Relaxed structures: I41md NbP(103) on Fm-3m Cu(100)

3 cells of NbP(103) on 12 of Cu(100), with [33-1] along [01-5]; the film is strained by +0.9% and −0.1% in the plane and −0.2% along its normal. The learned potential PET-MAD placed the film on the substrate, for up to three pairs of terminations. DFT then relaxed up to 6 Å on each side of the interface, with the rest of the substrate held and the rest of the film rigid, and the same atoms of each slab alone.

The interface (84 Cu, 30 Nb and 30 P atoms), relaxed in r2SCAN+rVV10:
144
Lattice="5.0479 7.5718 0 -5.0479 7.5718 0 0 0 36" pbc="T T F"
Cu 0 -0.001 6.52
Cu 0 2.523 6.52
Cu -2.524 5.047 6.52
Cu 0 5.047 6.52
Cu 2.524 5.047 6.52
Cu -2.524 7.57 6.52
Cu 0 7.571 6.52
Cu 2.524 7.571 6.52
Cu -2.524 10.094 6.52
Cu 0 10.095 6.52
Cu 2.524 10.095 6.52
Cu 0 12.618 6.52
Cu -1.263 3.784 8.238
Cu 1.261 3.784 8.238
Cu -3.787 6.308 8.238
Cu -1.263 6.308 8.238
Cu 1.261 6.308 8.238
Cu 3.785 6.308 8.238
Cu -3.787 8.832 8.238
Cu -1.263 8.832 8.238
Cu 1.261 8.832 8.238
Cu 3.785 8.832 8.238
Cu -1.263 11.356 8.238
Cu 1.261 11.356 8.238
Cu 0.001 0.001 10.015
Cu 0.001 2.525 10.015
Cu -2.523 5.049 10.015
Cu 0.001 5.049 10.015
Cu 2.525 5.049 10.015
Cu -2.523 7.573 10.015
Cu 0.001 7.573 10.015
Cu 2.525 7.573 10.015
Cu -2.523 10.097 10.015
Cu 0.001 10.097 10.015
Cu 2.525 10.097 10.015
Cu 0.001 12.62 10.015
Cu -1.262 3.786 11.769
Cu 1.262 3.786 11.769
Cu -3.786 6.31 11.769
Cu -1.262 6.31 11.769
Cu 1.262 6.31 11.769
Cu 3.786 6.31 11.769
Cu -3.786 8.834 11.769
Cu -1.262 8.834 11.769
Cu 1.262 8.834 11.769
Cu 3.786 8.834 11.769
Cu -1.262 11.358 11.769
Cu 1.262 11.358 11.769
Cu -0.021 2.51 13.538
Cu -2.537 5.047 13.542
Cu -0.016 5.08 13.512
Cu 2.54 5.081 13.511
Cu -2.515 7.525 13.516
Cu 0.009 7.561 13.533
Cu 2.517 7.562 13.534
Cu -2.504 10.082 13.537
Cu 0.015 12.62 13.542
Cu -0.008 15.098 13.517
Cu 0.023 10.082 13.569
Cu 2.502 10.081 13.571
Cu 1.261 3.845 15.154
Cu -3.785 8.746 15.204
Cu -1.294 3.824 15.256
Cu -1.253 8.756 15.273
Cu 3.777 8.755 15.277
Cu -1.232 11.397 15.251
Cu -3.785 6.274 15.368
Cu -1.242 6.306 15.364
Cu 1.265 6.336 15.362
Cu 3.768 6.307 15.365
Cu 1.263 8.748 15.371
Cu 1.262 11.372 15.374
Cu 0.052 2.529 16.828
Cu -2.577 10.101 16.827
Cu -0.075 9.983 16.964
Cu 2.595 9.974 16.969
Cu 0.023 0.082 17.108
Cu 0.028 4.984 17.062
Cu 2.496 4.978 17.061
Cu -2.536 7.655 17.106
Cu -2.477 5.131 17.232
Cu -0.049 12.7 17.228
Cu -0.047 7.502 17.394
Cu 2.591 7.488 17.424
P 1.249 3.527 18.648
P -2.142 3.53 18.845
P -0.41 11.101 18.842
P -2.113 6.812 19.185
P 1.245 6.82 19.207
P -0.439 14.386 19.182
Nb -0.481 1.764 19.318
Nb -2.072 9.335 19.317
Nb 1.25 9.346 19.359
Nb -0.432 5.049 19.879
Nb 2.928 5.05 19.879
Nb 1.248 12.64 19.917
P -3.8 8.964 21.122
P -0.436 8.948 21.181
P 2.933 8.948 21.182
P 1.249 4.636 21.745
Nb -2.123 7.161 21.742
Nb 4.619 7.161 21.742
P -2.104 4.64 21.761
Nb 1.248 7.157 21.757
P -0.447 12.212 21.76
Nb -0.429 2.828 22.376
Nb -2.122 10.4 22.376
Nb 1.248 10.406 22.385
P -3.8 6.768 23.623
P -0.436 6.765 23.628
P 2.933 6.765 23.628
P 1.248 2.435 24.251
Nb -2.116 4.97 24.26
Nb 1.249 4.97 24.26
P -0.435 10.007 24.251
P 2.93 10.007 24.251
Nb -0.434 12.542 24.26
Nb -2.118 8.204 24.881
Nb 1.248 8.204 24.881
Nb 4.613 8.204 24.881
P -0.434 4.601 26.138
P 2.931 4.601 26.138
P 1.248 12.173 26.138
P -3.801 7.793 26.712
P -0.436 7.793 26.712
P 2.93 7.793 26.712
Nb 1.25 2.785 26.783
Nb -0.433 10.357 26.783
Nb 2.932 10.357 26.783
Nb -2.117 5.997 27.472
Nb 1.248 5.997 27.472
Nb -0.434 13.568 27.472
P -0.432 2.318 28.72
P -2.115 9.889 28.72
P 1.25 9.889 28.72
Nb -3.798 8.17 29.073
Nb -0.433 8.17 29.073
Nb 2.933 8.17 29.073
Nb -2.115 3.927 29.473
Nb 1.25 3.927 29.473
Nb -0.432 11.498 29.473
P -3.796 5.794 29.554
P -0.431 5.794 29.554
P 2.934 5.794 29.554

The strained slab of I41md NbP(103) alone (30 Nb and 30 P atoms), relaxed in r2SCAN+rVV10:
60
Lattice="5.0479 7.5718 0 -5.0479 7.5718 0 0 0 24" pbc="T T F"
P -2.115 3.373 6.56
P 1.25 3.373 6.56
P -0.432 10.945 6.56
P -2.115 6.789 7.094
P 1.25 6.789 7.094
P -0.432 14.361 7.094
Nb -0.432 1.728 7.287
Nb -2.115 9.3 7.287
Nb 1.25 9.3 7.287
Nb -0.432 4.972 7.689
Nb 2.933 4.972 7.689
Nb 1.25 12.544 7.689
P -3.798 8.886 9.076
P -0.432 8.886 9.076
P 2.933 8.886 9.076
P -2.115 4.569 9.582
P 1.25 4.569 9.582
Nb -2.115 7.074 9.623
Nb 1.25 7.074 9.623
Nb 4.616 7.074 9.623
P -0.432 12.141 9.582
Nb -0.432 2.763 10.244
Nb -2.115 10.334 10.244
Nb 1.25 10.335 10.244
P -3.797 6.687 11.504
P -0.432 6.687 11.504
P 2.933 6.687 11.504
P 1.25 2.37 12.112
Nb -2.114 4.905 12.121
Nb 1.251 4.905 12.121
P -0.433 9.942 12.112
P 2.933 9.942 12.112
Nb -0.431 12.477 12.121
Nb -2.115 8.139 12.742
Nb 1.25 8.139 12.742
Nb 4.615 8.139 12.742
P -0.432 4.537 13.999
P 2.933 4.537 13.999
P 1.25 12.108 13.999
Nb 1.252 2.72 14.644
P -3.799 7.728 14.573
P -0.434 7.728 14.573
P 2.932 7.728 14.573
Nb -0.431 10.292 14.644
Nb 2.934 10.292 14.644
Nb -2.115 5.932 15.333
Nb 1.25 5.932 15.333
Nb -0.432 13.504 15.333
P -0.43 2.253 16.581
P -2.113 9.825 16.581
P 1.252 9.825 16.581
Nb -3.796 8.105 16.934
Nb -0.43 8.105 16.934
Nb 2.935 8.105 16.934
Nb -2.113 3.862 17.334
Nb 1.252 3.862 17.334
Nb -0.43 11.434 17.334
P -3.794 5.729 17.415
P -0.429 5.729 17.415
P 2.937 5.729 17.415
